Relaxed structures from a DFT study of a Si vacancy near the interface of Si4O5N2 on Si(001)

They can include metastable forms and reference structures, such as a clean host or a free molecule. Learned potentials proposed many of the starting structures, and made any amorphous part.

A periodic cell (H12N44O108Si307, charge +1, net moment 1 μB), relaxed in HSE06:
471
Lattice="11.5491 11.5491 0 -11.5491 11.5491 0 -0.5436 -0.5228 28.8671" pbc="T T T"
O -0.643 7.254 0.143
O -8.247 11.312 0.348
O 0.401 11.318 0.306
O -11.173 11.301 0.352
O 3.293 11.315 0.352
O -0.966 18.357 0.352
Si -1.234 11.354 0.543
Si 2.268 3.574 0.649
Si -2.251 3.772 0.569
O 5.106 6.065 0.559
Si 4.933 11.244 0.64
Si -6.603 11.256 0.623
Si 10.284 11.339 0.565
O 5.099 17.562 0.615
Si -7.009 7.527 0.667
Si 4.535 7.572 0.664
Si -6.236 14.926 0.749
Si 2.121 15.123 0.745
Si 5.096 14.822 0.833
O -1.945 14.562 0.895
Si -2.075 7.404 0.994
Si 2.251 7.601 1.038
Si -9.704 11.342 1.143
Si 1.841 11.336 1.145
Si 2.245 19.136 1.069
Si -2.414 18.717 1.208
O 5.553 8.083 1.833
O -6.037 8.071 1.852
Si -1.904 13.214 1.95
Si 9.572 13.291 1.856
Si 1.866 5.523 2.036
Si -1.985 9.526 1.984
Si 5.455 16.771 2.046
Si -5.959 16.878 1.981
Si -2.023 20.983 1.98
Si 5.484 13.007 2.141
Si -6.008 13.067 2.051
Si 1.827 17.09 2.103
Si -2.137 5.47 2.219
Si -9.682 13.388 2.217
Si -6.019 9.662 2.295
Si 5.54 9.669 2.298
Si 1.853 13.353 2.277
Si 1.819 9.422 2.415
Si 1.823 20.978 2.422
Si -3.847 17.408 3.041
Si -3.936 13.295 3.251
Si 7.585 13.29 3.274
Si -0.162 1.865 3.416
Si -0.102 5.545 3.422
Si -4.137 5.596 3.403
Si -3.93 9.652 3.387
Si 7.622 9.692 3.401
Si 3.749 5.576 3.491
Si -0.203 9.444 3.543
Si -0.133 13.387 3.506
Si -0.07 17.156 3.49
Si -0.215 20.983 3.53
Si -7.794 13.302 3.58
Si 3.688 17.122 3.56
Si 3.721 13.267 3.657
Si -7.842 9.575 3.763
Si 3.704 9.57 3.753
Si -3.876 15.37 4.517
Si 7.563 7.639 4.648
Si -4.029 7.606 4.699
Si 7.519 15.212 4.743
Si -0.166 7.48 4.818
Si -0.162 11.419 4.835
Si 11.377 11.45 4.773
Si -3.945 11.499 4.807
Si 7.595 11.515 4.826
Si -0.132 3.704 4.864
Si 3.74 7.514 4.872
Si 3.73 15.233 4.938
Si -7.786 15.253 4.884
Si -0.135 15.282 4.879
Si -0.155 19.066 4.859
Si 3.728 19.079 4.905
Si -7.866 11.485 5.027
Si 3.664 11.445 5.073
Si -2.12 7.529 6.133
Si 5.699 7.554 6.147
Si -5.777 15.31 6.079
Si -2.105 15.285 6.135
Si -2.119 19.106 6.138
Si -2.104 3.709 6.161
Si 1.803 3.695 6.218
Si 1.771 7.529 6.181
Si -5.873 7.568 6.196
Si -5.86 11.449 6.21
Si -2.064 11.448 6.201
Si 5.682 11.435 6.232
Si -9.848 11.451 6.227
Si 9.498 11.462 6.189
Si 5.675 15.228 6.231
Si 1.777 19.098 6.222
Si 1.698 11.427 6.282
Si 1.784 15.246 6.256
Si -2.106 5.633 7.542
Si -5.899 9.504 7.548
Si -2.085 9.478 7.508
Si 1.743 9.462 7.543
Si 5.663 9.477 7.533
Si 9.47 9.499 7.509
Si -5.847 13.389 7.509
Si -2.081 13.367 7.549
Si -5.856 17.189 7.519
Si -2.107 17.199 7.533
Si 1.748 21.054 7.537
Si -2.068 1.805 7.571
Si 1.76 1.794 7.592
Si -5.877 5.637 7.561
Si 1.779 5.629 7.572
Si 1.747 13.336 7.622
Si 5.651 13.323 7.604
Si 1.774 17.187 7.596
Si -0.15 1.794 8.945
Si -0.166 5.639 8.917
Si 3.739 5.638 8.893
Si -7.864 9.516 8.869
Si -3.985 9.499 8.91
Si -0.168 9.489 8.896
Si 3.691 9.49 8.859
Si 7.568 9.5 8.909
Si -7.807 13.34 8.861
Si -3.988 13.33 8.925
Si -0.172 13.346 8.946
Si 3.704 13.309 8.927
Si 7.564 13.316 8.946
Si -3.989 17.191 8.939
Si -0.175 17.195 8.924
Si 3.726 17.193 8.927
Si -0.161 21.055 8.894
Si -3.99 5.637 8.952
Si 3.693 7.597 10.243
Si -7.834 15.236 10.239
Si -4.006 3.689 10.276
Si -0.15 3.705 10.285
Si -7.866 7.615 10.253
Si -3.998 7.591 10.279
Si -0.152 7.593 10.265
Si 7.555 7.591 10.275
Si -11.697 11.405 10.303
Si -7.844 11.419 10.253
Si -4.002 11.407 10.306
Si -0.157 11.399 10.297
Si 3.687 11.379 10.275
Si 7.548 11.397 10.32
Si -4.004 15.244 10.266
Si 3.706 15.234 10.265
Si -0.157 15.257 10.288
Si -0.152 19.154 10.263
Si -2.087 3.651 11.608
Si 1.799 3.668 11.618
Si -2.065 7.616 11.621
Si 1.772 7.565 11.639
Si -5.947 7.67 11.607
Si 5.608 7.666 11.605
Si -5.929 15.24 11.616
Si -2.093 15.205 11.61
Si 1.787 15.217 11.63
Si 5.619 15.239 11.628
Si 1.766 19.123 11.646
Si -2.064 19.168 11.621
Si -9.75 11.4 11.662
Si -5.957 11.404 11.652
Si -2.073 11.407 11.671
Si 1.783 11.384 11.671
Si 5.588 11.393 11.66
Si 9.482 11.403 11.677
Si -2.047 5.621 12.829
Si -5.997 5.701 12.839
Si 5.558 5.698 12.835
Si -2.047 17.175 12.833
Si 1.778 5.595 12.948
Si -2.087 1.769 13.049
Si -9.782 13.316 13.045
Si -5.966 13.319 13.011
Si -2.089 13.321 13.047
Si 1.763 13.309 13.048
Si 5.58 13.312 13.013
Si 1.77 17.148 12.954
Si -9.728 9.48 13.064
Si -5.918 9.537 13.102
Si -2.084 9.506 13.065
Si 1.818 9.468 13.067
Si 5.635 9.528 13.109
Si 9.466 9.504 13.071
Si -4.016 5.777 14.022
Si -4.014 17.327 14.027
Si -0.193 5.445 14.235
Si -0.196 16.999 14.244
Si 3.714 5.675 14.294
Si 3.706 17.227 14.299
Si -0.165 1.717 14.429
Si -0.137 9.426 14.39
Si -4.051 13.284 14.374
Si -0.169 13.265 14.43
Si 7.497 13.276 14.374
Si -7.861 13.368 14.427
Si 3.686 13.367 14.429
Si -0.135 20.98 14.393
Si -7.824 9.468 14.515
Si 3.725 9.463 14.517
Si -3.979 9.634 14.504
Si 7.573 9.627 14.514
Si -4.213 3.865 15.268
Si -4.206 15.418 15.279
Si -0.113 7.366 15.52
Si -0.112 18.921 15.529
Si -4.008 7.548 15.565
Si -4.004 19.09 15.579
Si 3.616 3.814 15.734
Si 3.611 15.364 15.738
Si -0.257 3.622 15.82
Si -11.732 11.326 15.805
Si -0.181 11.322 15.801
Si -7.816 11.456 15.809
Si 3.738 11.453 15.808
Si -0.258 15.17 15.824
Si -7.805 7.476 15.859
Si 3.752 7.47 15.856
Si -3.928 11.544 16.051
Si 7.622 11.541 16.058
Si -2.482 3.859 16.736
Si -2.06 7.077 16.758
Si -2.478 15.407 16.752
Si -5.921 15.995 16.785
Si 5.628 15.999 16.776
Si -2.054 18.618 16.773
Si -5.758 6.801 16.922
Si 5.794 6.796 16.938
Si 1.704 6.872 16.909
Si 1.699 18.427 16.924
Si -9.803 11.734 17.021
Si 1.75 11.752 17.009
H -9.817 13.234 17.028
H 1.734 13.251 17.003
Si 1.707 4.369 17.054
Si 1.704 15.925 17.06
Si -5.978 11.514 17.308
Si 5.573 11.515 17.314
N -2.261 5.427 17.401
N -2.245 16.969 17.429
Si -1.873 11.514 17.47
Si 9.676 11.513 17.478
O -3.252 2.757 17.76
O -3.254 14.303 17.77
O 1.404 7.828 18.216
O -6.198 10.118 18.203
O 5.355 10.125 18.219
O 1.386 19.361 18.246
O -5.51 15.495 18.33
O 6.042 15.504 18.321
N -1.802 7.634 18.397
O -2.09 10.232 18.441
O 9.469 10.225 18.443
N -5.911 12.895 18.428
N 5.638 12.904 18.424
N -1.796 19.181 18.409
O 1.975 3.707 18.543
O -5.257 6.987 18.479
O 6.295 6.975 18.497
O -1.317 12.658 18.542
O -1.323 1.096 18.563
Si -4.655 14.143 18.599
Si 6.897 14.151 18.593
O 1.962 15.279 18.556
Si -1.868 6.011 18.937
Si -1.86 17.565 18.964
Si 1.839 11.507 19.344
Si -2.176 8.938 19.404
Si -9.716 11.492 19.361
Si -2.174 20.487 19.411
O -0.44 5.452 19.456
Si -7.131 9.944 19.544
O -0.444 17.012 19.518
O -8.135 8.667 19.567
O 3.418 8.675 19.579
Si 4.423 9.952 19.562
N -7.999 11.447 19.604
N 3.551 11.455 19.612
Si 1.812 8.371 19.674
Si 1.811 19.913 19.697
Si -7.024 12.872 19.788
Si 4.527 12.881 19.785
N 1.033 1.482 19.949
Si -4.423 7.071 19.866
N 1.034 13.043 19.945
Si -4.42 18.628 19.884
Si 1.903 3.038 20.022
N -3.757 8.671 20.013
N 7.79 8.679 20.015
N 1.183 9.991 20.018
Si -0.687 12.861 20.042
Si 1.905 14.6 20.031
Si -0.687 1.297 20.06
N -3.085 5.928 20.114
N -10.36 9.981 20.067
O -4.155 13.85 20.103
O 7.396 13.866 20.096
N -3.072 17.499 20.145
N -8.092 14.059 20.576
N 3.465 14.078 20.57
O 1.34 7.107 20.668
O -1.178 9.021 20.732
O 1.35 18.658 20.708
O -1.184 20.56 20.745
Si 0.423 5.711 20.808
O -6.149 9.712 20.804
O 5.408 9.719 20.823
O 7.549 11.255 20.823
O -1.407 2.46 20.936
H -5.43 6.849 20.907
H 6.131 6.856 20.933
O -4.001 11.24 20.853
O -0.933 11.531 20.915
O 10.633 11.522 20.949
O -1.41 14.021 20.927
Si 0.433 17.265 20.861
O 1.301 4.301 20.959
O 1.305 15.85 20.99
Si -4.55 9.735 21.075
Si 7.011 9.752 21.078
Si -0.097 10.176 21.15
Si -4.525 12.731 21.238
Si 7.03 12.743 21.227
Si -0.102 21.704 21.194
N -6.203 12.709 21.341
N 5.352 12.721 21.334
Si -2.564 5.64 21.718
Si -2.546 17.215 21.749
N -0.831 5.889 22.017
H -8.663 12.013 22.065
H 2.891 12.064 22.083
Si -7.706 13.123 22.064
Si 3.863 13.16 22.064
N -0.813 17.447 22.091
O -2.92 4.146 22.214
O -2.92 15.713 22.216
Si -2.317 2.655 22.285
Si -2.323 14.221 22.271
O -3.59 13.221 22.464
O 7.956 13.212 22.461
O -3.512 6.658 22.555
O -4.283 9.233 22.605
O 7.325 9.275 22.612
O 0.56 10.324 22.638
O -3.468 18.244 22.598
O -11.049 10.244 22.71
Si -4.379 7.781 23.312
Si 7.212 7.832 23.335
O -5.97 7.401 23.383
O 5.618 7.476 23.361
O -1.439 2.417 23.613
O -7.669 13.533 23.643
O 3.929 13.587 23.641
O -1.439 13.999 23.607
H 1.232 4.774 23.689
Si -0.639 6.171 23.705
H 1.198 16.213 23.822
Si -0.648 17.664 23.798
O -0.815 7.751 24.076
Si 0.993 10.854 24.127
Si -10.621 10.802 24.196
N 0.81 5.47 24.287
O 3.189 8.127 24.32
H -4.522 15.963 24.252
O -0.797 19.198 24.317
H -4.529 4.36 24.354
O -1.945 5.53 24.444
O -8.39 8.031 24.4
O -9.116 11.415 24.376
O 2.475 11.49 24.368
N 0.789 16.945 24.385
O -1.975 17.018 24.498
O -0.033 0.472 24.61
O -0.008 12.044 24.555
Si -6.887 7.487 24.712
Si 4.665 7.545 24.662
N -3.765 7.722 24.914
Si -8.042 12.522 24.901
Si 3.556 12.587 24.906
Si -1.073 13.171 24.931
Si -1.103 1.616 24.969
N -3.761 19.289 24.956
N 0.843 9.468 25.113
N -4.519 16.515 25.097
N -4.48 4.931 25.184
N 0.807 20.984 25.236
O 4.52 6.039 25.288
Si -3.204 6.068 25.31
Si -3.237 17.621 25.323
Si -0.675 8.742 25.353
O -6.708 11.743 25.396
O 4.879 11.811 25.427
O 4.565 17.561 25.414
Si 2.158 8.487 25.538
O -1.786 9.903 25.506
O 9.743 9.842 25.597
Si 2.141 20.005 25.605
Si -0.693 20.232 25.563
O 9.183 12.425 25.666
O -2.33 12.475 25.691
N -6.206 8.608 25.828
N 5.33 8.616 25.835
Si 1.306 5.531 25.935
O -0.522 2.704 26.002
Si -4.52 8.806 26.032
N -4.299 10.532 26.031
O -0.444 14.243 25.984
Si 1.257 17.073 26.029
Si 7.009 8.807 26.085
N 7.234 10.527 26.092
O -8.577 13.438 26.126
O 3.003 13.51 26.12
Si -5.912 16.689 26.059
Si -5.844 5.132 26.194
O 1.793 7.051 26.199
O 2.422 4.43 26.337
Si -2.679 11.002 26.299
Si 8.858 10.989 26.334
O 1.696 18.599 26.289
O 2.367 15.991 26.476
Si -5.68 11.41 26.617
N -6.529 15.188 26.632
O -0.672 7.883 26.716
O -8.627 9.323 26.705
O 2.903 9.371 26.653
Si 5.885 11.464 26.67
N 5.045 15.224 26.831
N -2.703 6.143 26.931
N -0.032 5.221 26.982
Si -8.203 14.802 26.954
Si 3.355 14.825 27.032
N -2.798 17.626 26.985
O -0.787 19.422 26.991
N -0.118 16.772 27.067
Si -7.12 9.07 27.191
Si 4.397 9.115 27.174
O -5.142 12.809 27.231
Si -0.398 3.577 27.348
O 6.426 12.847 27.316
Si -0.475 15.129 27.319
O -5.379 17.534 27.35
O -5.266 6.005 27.444
Si -1.111 6.481 27.407
O -4.118 8.36 27.547
O 7.378 8.306 27.601
Si -1.247 17.969 27.586
Si -5.497 14.315 27.711
O -3.991 15 27.793
Si -3.933 6.779 27.946
N -6.477 10.51 27.878
N 5.047 10.543 27.887
O -2.373 11.049 27.902
O 9.168 11.002 27.926
Si 6.019 14.29 27.964
Si -4.073 18.262 27.973
O 0.761 2.876 28.218
O -7.177 7.861 28.237
O 4.331 7.921 28.235
O -1.687 3.505 28.29
Si -2.55 14.775 28.375
H 1.187 7.312 28.549
O 0.397 14.437 28.471
O -4.167 3.386 28.551
H 1.032 18.798 28.634
N 3.07 14.508 28.73
N -8.291 14.555 28.692

A periodic cell (H12N44O108Si307), relaxed in HSE06:
471
Lattice="11.5491 11.5491 0 -11.5491 11.5491 0 -0.5436 -0.5228 28.8671" pbc="T T T"
O -1.2 16.098 0.073
Si -2.683 19.563 0.128
O -0.635 7.316 0.169
O -11.173 11.339 0.34
O 0.382 11.444 0.342
O -8.254 11.303 0.36
O 3.292 11.339 0.361
Si 10.284 11.465 0.488
Si -1.25 11.586 0.545
Si 2.202 3.556 0.631
Si -2.267 3.865 0.559
O 5.253 6.035 0.558
Si -7.021 7.537 0.636
Si -6.612 11.255 0.642
O 5.09 17.57 0.587
Si 4.586 7.5 0.708
Si 4.928 11.239 0.666
Si -6.333 14.849 0.724
Si 2.161 15.089 0.741
Si 5.127 14.809 0.829
Si -2.07 7.52 1.008
Si 2.284 7.539 1.034
Si 2.235 19.109 1.048
Si -9.716 11.334 1.142
Si 1.837 11.367 1.154
Si -1.727 15.938 1.68
O -6.043 8.059 1.83
Si 9.397 9.602 1.838
Si 9.571 13.371 1.809
O 5.533 8.047 1.911
Si 1.831 5.486 2.038
Si -2 9.664 1.988
Si -1.91 13.495 2.025
Si -5.985 16.745 1.982
Si 5.467 16.777 2.015
Si -6.025 13.037 2.079
Si 1.882 17.043 2.086
Si -2.153 5.556 2.207
Si 5.486 13 2.155
Si -9.698 13.372 2.219
Si -6.034 9.644 2.289
Si 5.498 9.647 2.326
Si 1.86 13.352 2.322
Si 1.8 9.401 2.362
Si 1.787 20.947 2.389
Si -3.832 16.968 3.004
Si -3.951 13.242 3.29
Si 7.596 13.258 3.256
Si -0.142 16.915 3.265
Si -0.185 1.831 3.398
Si -0.129 5.522 3.42
Si -4.146 5.583 3.394
Si -3.949 9.626 3.395
Si 7.594 9.645 3.379
Si -0.311 20.897 3.387
Si 3.727 5.536 3.47
Si -0.21 9.424 3.523
Si 3.715 17.095 3.546
Si -7.816 13.273 3.59
Si -0.13 13.306 3.561
Si -7.878 9.544 3.741
Si 3.73 13.247 3.68
Si 3.653 9.547 3.751
Si -3.933 19.018 4.488
Si -3.973 15.215 4.642
Si -4.045 7.58 4.698
Si 11.326 11.364 4.701
Si 7.514 15.183 4.725
Si -0.244 18.917 4.665
Si -0.178 7.458 4.804
Si 3.723 7.478 4.846
Si -3.969 11.448 4.825
Si 7.586 11.467 4.814
Si -0.159 3.669 4.853
Si -0.15 11.354 4.864
Si -7.814 15.223 4.888
Si -0.121 15.211 4.891
Si 3.735 15.217 4.943
Si 3.715 19.048 4.884
Si -7.896 11.445 5.021
Si 3.652 11.415 5.082
Si 5.733 7.478 6.049
Si -2.131 7.502 6.128
Si -5.845 15.237 6.148
Si -2.109 15.222 6.144
Si -2.131 19.021 6.057
Si 1.697 19.021 6.099
Si -2.121 3.678 6.156
Si 1.772 3.662 6.209
Si -5.894 7.543 6.191
Si 1.761 7.497 6.171
Si -9.9 11.394 6.182
Si -5.891 11.408 6.215
Si -2.074 11.403 6.207
Si 5.678 11.396 6.223
Si 9.486 11.414 6.167
Si 5.678 15.202 6.227
Si 1.7 11.39 6.307
Si 1.785 15.218 6.261
Si -2.117 5.605 7.537
Si -2.097 9.442 7.515
Si 1.745 9.421 7.549
Si 5.678 9.406 7.478
Si -5.891 13.324 7.547
Si -5.873 17.165 7.509
Si -2.118 17.154 7.512
Si -2.09 20.978 7.452
Si 1.7 20.977 7.462
Si 1.725 1.742 7.562
Si -5.883 5.612 7.556
Si 1.76 5.599 7.565
Si -5.921 9.468 7.551
Si -2.084 13.319 7.561
Si 1.742 13.309 7.627
Si 5.645 13.29 7.595
Si 9.469 13.313 7.553
Si 1.755 17.171 7.569
Si 3.708 9.443 8.835
Si -7.911 9.468 8.829
Si -0.169 1.763 8.934
Si -0.179 5.614 8.916
Si 3.723 5.618 8.886
Si -4.001 9.47 8.912
Si -0.172 9.458 8.898
Si 7.567 9.452 8.874
Si -7.855 13.29 8.867
Si -4.002 13.294 8.929
Si 3.701 13.283 8.924
Si 7.557 13.284 8.937
Si -4 17.163 8.924
Si -0.188 17.165 8.908
Si 3.709 17.175 8.907
Si -0.182 21.008 8.858
Si -3.999 5.615 8.95
Si -0.176 13.312 8.954
Si -7.88 7.589 10.242
Si 3.684 7.57 10.244
Si -7.882 11.367 10.24
Si -7.854 15.208 10.227
Si -0.164 19.124 10.249
Si -4.012 3.663 10.27
Si -0.161 3.678 10.279
Si -4.005 7.567 10.284
Si -0.161 7.568 10.27
Si 7.547 7.561 10.264
Si 3.692 11.342 10.258
Si -11.713 11.365 10.277
Si -4.013 11.377 10.311
Si -0.16 11.367 10.302
Si 7.543 11.357 10.296
Si -4.016 15.219 10.258
Si -0.165 15.233 10.283
Si 3.695 15.215 10.252
Si -2.095 3.635 11.608
Si 1.786 3.654 11.616
Si -2.072 7.6 11.629
Si 1.764 7.551 11.646
Si 5.601 7.644 11.6
Si -5.959 7.655 11.602
Si -5.982 11.377 11.639
Si 5.587 11.37 11.648
Si -5.945 15.22 11.606
Si -2.102 15.184 11.604
Si 1.781 15.197 11.625
Si 5.61 15.222 11.62
Si -2.073 19.146 11.612
Si 1.754 19.101 11.636
Si -9.775 11.372 11.656
Si -2.079 11.385 11.675
Si 1.787 11.356 11.666
Si 9.473 11.378 11.662
Si -2.05 5.607 12.836
Si -6.001 5.687 12.833
Si 5.546 5.679 12.832
Si -2.055 17.155 12.827
Si 1.765 17.131 12.947
Si -2.094 1.749 13.041
Si 1.77 5.581 12.953
Si -9.795 13.299 13.039
Si -5.981 13.298 13
Si -2.093 13.303 13.047
Si 1.763 13.288 13.043
Si 5.574 13.294 13.007
Si -9.737 9.458 13.06
Si -5.925 9.522 13.102
Si -2.088 9.491 13.076
Si 1.811 9.454 13.079
Si 5.626 9.511 13.104
Si 9.459 9.485 13.063
Si -4.021 5.773 14.023
Si -4.024 17.313 14.02
Si -0.202 16.986 14.236
Si -0.197 5.449 14.25
Si 3.706 5.67 14.301
Si 3.703 17.217 14.291
Si -0.174 1.713 14.429
Si -0.144 9.428 14.41
Si -4.062 13.268 14.367
Si -0.168 13.255 14.432
Si 3.682 13.349 14.432
Si 7.491 13.271 14.371
Si -7.872 13.363 14.422
Si -0.141 20.965 14.386
Si -7.831 9.46 14.514
Si 3.723 9.454 14.525
Si -3.985 9.63 14.511
Si 7.565 9.619 14.505
Si -4.21 3.863 15.273
Si -4.215 15.405 15.271
Si -0.113 7.371 15.544
Si -0.118 18.907 15.522
Si -4.008 7.544 15.571
Si -4.012 19.082 15.566
Si 3.611 3.811 15.742
Si 3.612 15.356 15.73
Si -0.261 3.624 15.829
Si -11.729 11.315 15.794
Si -0.179 11.328 15.827
Si 3.732 11.441 15.828
Si -7.814 11.453 15.806
Si -0.257 15.165 15.822
Si -7.805 7.467 15.852
Si 3.745 7.466 15.869
Si -3.923 11.545 16.062
Si 7.616 11.533 16.053
Si -2.481 3.876 16.749
Si -2.481 15.406 16.738
Si -2.061 7.094 16.781
Si -5.92 15.99 16.788
Si 5.624 15.998 16.776
Si -2.064 18.618 16.763
Si -5.758 6.802 16.93
Si 5.794 6.793 16.939
Si 1.698 18.423 16.916
Si 1.698 6.899 16.95
Si -9.801 11.741 17.014
H -9.821 13.241 17.005
Si 1.704 4.385 17.066
Si 1.75 11.722 17.054
H 1.741 13.222 17.052
Si 1.709 15.916 17.058
Si -5.975 11.524 17.311
Si 5.573 11.508 17.328
N -2.262 5.443 17.424
N -2.266 16.97 17.413
Si -1.863 11.547 17.506
Si 9.678 11.508 17.459
O -3.255 2.767 17.764
O -3.254 14.304 17.759
O -6.198 10.129 18.204
O 5.351 10.125 18.243
O 1.394 19.39 18.217
O 1.405 7.866 18.259
O -5.502 15.499 18.334
O 6.032 15.504 18.322
N -1.801 7.657 18.422
O 9.466 10.228 18.432
N -5.902 12.904 18.433
N 5.642 12.901 18.432
N -1.804 19.181 18.398
O -1.311 1.108 18.521
O -5.252 7.001 18.483
O 6.303 6.985 18.492
O -2.064 10.261 18.476
O 1.986 15.249 18.542
O 1.974 3.724 18.553
O -1.316 12.709 18.57
Si -4.643 14.148 18.605
Si 6.894 14.156 18.595
Si -1.866 17.561 18.948
Si -1.87 6.032 18.961
Si -2.165 8.966 19.439
Si -9.707 11.511 19.354
Si 1.839 11.505 19.406
Si -2.171 20.49 19.404
O -0.442 5.473 19.48
Si -7.13 9.962 19.547
O -0.43 17.003 19.451
O -8.134 8.685 19.562
O 3.415 8.69 19.627
Si 4.432 9.957 19.597
N -7.992 11.468 19.608
N 3.557 11.46 19.642
Si 1.807 8.391 19.732
Si 1.809 19.931 19.676
Si -7.012 12.891 19.796
Si 4.539 12.883 19.802
N 1.036 1.497 19.939
Si -4.424 7.099 19.876
Si -4.417 18.631 19.886
Si -0.687 1.318 20.024
Si 1.904 3.053 20.031
N -3.756 8.699 20.026
N 7.797 8.682 20.02
N -10.359 9.999 20.045
N 1.041 13.052 19.979
Si 1.928 14.599 20.032
N -3.09 5.955 20.134
N 1.19 10.007 20.138
Si -0.687 12.902 20.079
O -4.124 13.86 20.103
O 7.397 13.883 20.098
N -3.072 17.493 20.137
N -8.087 14.08 20.577
N 3.485 14.083 20.584
O 1.343 7.113 20.705
O 1.348 18.661 20.666
O -1.172 20.577 20.728
Si 0.418 5.723 20.835
O -1.184 9.055 20.786
O -6.149 9.737 20.808
O 5.431 9.725 20.847
O 7.564 11.268 20.806
Si 0.436 17.26 20.801
O -1.41 2.49 20.886
H -5.438 6.883 20.912
H 6.126 6.854 20.925
O -3.996 11.262 20.878
O 10.611 11.54 20.899
O -0.975 11.554 20.898
O 1.291 4.307 20.973
O -1.362 14.05 21.02
O 1.333 15.868 20.954
Si -4.552 9.76 21.091
Si 7.038 9.764 21.091
Si -0.127 10.233 21.237
Si 7.049 12.752 21.227
Si -0.104 21.739 21.168
N 5.373 12.725 21.344
N -6.18 12.754 21.346
Si -4.494 12.764 21.26
Si -2.571 5.67 21.741
Si -2.548 17.225 21.747
N -0.839 5.926 22.036
N -0.799 17.407 22.019
H -8.63 12.039 22.072
H 2.913 12.079 22.111
Si -7.686 13.16 22.07
Si 3.892 13.169 22.087
O -2.908 4.164 22.215
O -2.937 15.735 22.241
Si -2.293 2.677 22.255
O 7.99 13.224 22.45
Si -2.289 14.261 22.365
O -3.556 13.244 22.488
O -3.529 6.681 22.574
O -4.299 9.253 22.619
O 7.393 9.321 22.625
O -3.47 18.291 22.565
O -11.036 10.354 22.67
O 0.421 10.519 22.76
Si -4.399 7.805 23.333
O -5.987 7.42 23.398
O 5.656 7.589 23.391
Si 7.26 7.884 23.367
O -1.371 2.437 23.551
O -7.655 13.584 23.644
H 1.118 4.699 23.746
Si -0.635 6.224 23.722
O 3.991 13.59 23.66
O -1.447 14.103 23.741
Si -0.632 17.747 23.701
H 1.391 16.571 23.824
O -0.822 19.363 23.87
O -0.761 7.803 24.11
H -4.535 15.93 24.068
Si -10.578 10.857 24.168
N 0.809 5.499 24.281
Si 0.914 11.024 24.258
H -4.5 4.382 24.393
O -8.409 8.012 24.414
O 3.251 8.265 24.359
O -9.066 11.439 24.355
O 2.44 11.577 24.389
N 0.744 17.038 24.445
O -1.956 17.131 24.407
O -1.951 5.598 24.455
O 0.027 0.529 24.637
Si -6.9 7.5 24.734
Si 4.697 7.597 24.689
O 0.009 12.255 24.837
Si -1.089 1.653 24.933
N -3.79 7.766 24.935
Si -8.036 12.578 24.905
Si 3.574 12.611 24.932
N -4.578 16.485 24.909
N -3.72 19.27 24.99
O 4.458 6.04 25.15
Si -1.19 13.321 25.142
N 0.809 20.988 25.128
N -4.461 4.962 25.218
N 0.844 9.574 25.177
Si -3.277 17.563 25.242
Si -0.742 20.283 25.204
Si -3.206 6.123 25.336
O -6.967 6.026 25.436
Si -0.66 8.802 25.392
O 9.738 9.921 25.389
O -1.804 9.929 25.522
O 4.865 11.778 25.462
O -6.691 11.864 25.455
Si 2.176 8.581 25.552
O -2.475 12.458 25.589
O 9.157 12.46 25.552
Si 2.115 20.013 25.612
N -6.238 8.646 25.831
Si 1.3 5.589 25.928
Si -5.985 16.642 25.876
O -0.581 2.768 25.978
N 5.409 8.535 25.961
O 1.782 7.118 26.143
Si -4.558 8.853 26.052
N 7.25 10.483 26.117
N -4.334 10.57 26.069
O -8.671 13.48 26.088
O 3.024 13.544 26.127
Si 1.225 17.099 26.111
Si -5.83 5.154 26.224
Si 7.104 8.73 26.217
Si 8.87 11.014 26.23
O 2.395 4.479 26.348
Si -2.713 11.035 26.299
O -0.98 14.367 26.379
O 1.727 18.625 26.362
O -0.872 19.273 26.443
O 2.383 16.029 26.484
N -6.588 15.186 26.582
O -8.657 9.396 26.669
O 2.949 9.383 26.709
Si 5.902 11.43 26.687
Si -5.655 11.525 26.673
O -0.657 7.941 26.752
N 5.057 15.24 26.84
Si -8.248 14.818 26.934
N -2.785 17.346 26.854
N -0.035 5.278 26.984
N -2.699 6.213 26.953
Si 3.358 14.857 27.043
O -5.386 17.535 27.105
Si -7.155 9.145 27.181
Si 4.433 9.083 27.241
N -0.091 16.802 27.196
Si -0.43 3.633 27.328
O 6.439 12.836 27.299
O -5.065 12.93 27.266
Si -1.292 18.007 27.34
Si -1.106 6.539 27.432
O -5.261 6.04 27.471
O -4.155 8.407 27.566
O 7.713 8.368 27.706
Si -0.654 15.252 27.718
O 9.273 11.068 27.803
Si -5.522 14.429 27.754
N 5.089 10.518 27.936
N -6.495 10.581 27.886
O -2.366 11.114 27.892
Si 6.029 14.28 27.948
Si -3.936 6.835 27.968
Si -4.077 17.06 27.955
O -4.275 15.425 28.102
O 0.684 2.875 28.207
O -7.22 7.933 28.235
O -1.716 3.609 28.272
O 4.343 7.907 28.314
O 0.486 14.379 28.448
O -4.173 3.411 28.526
H 1.256 7.227 28.527
H 1.008 18.776 28.628
N -8.371 14.539 28.666
N 3.109 14.492 28.735
O -1.623 18.624 28.807
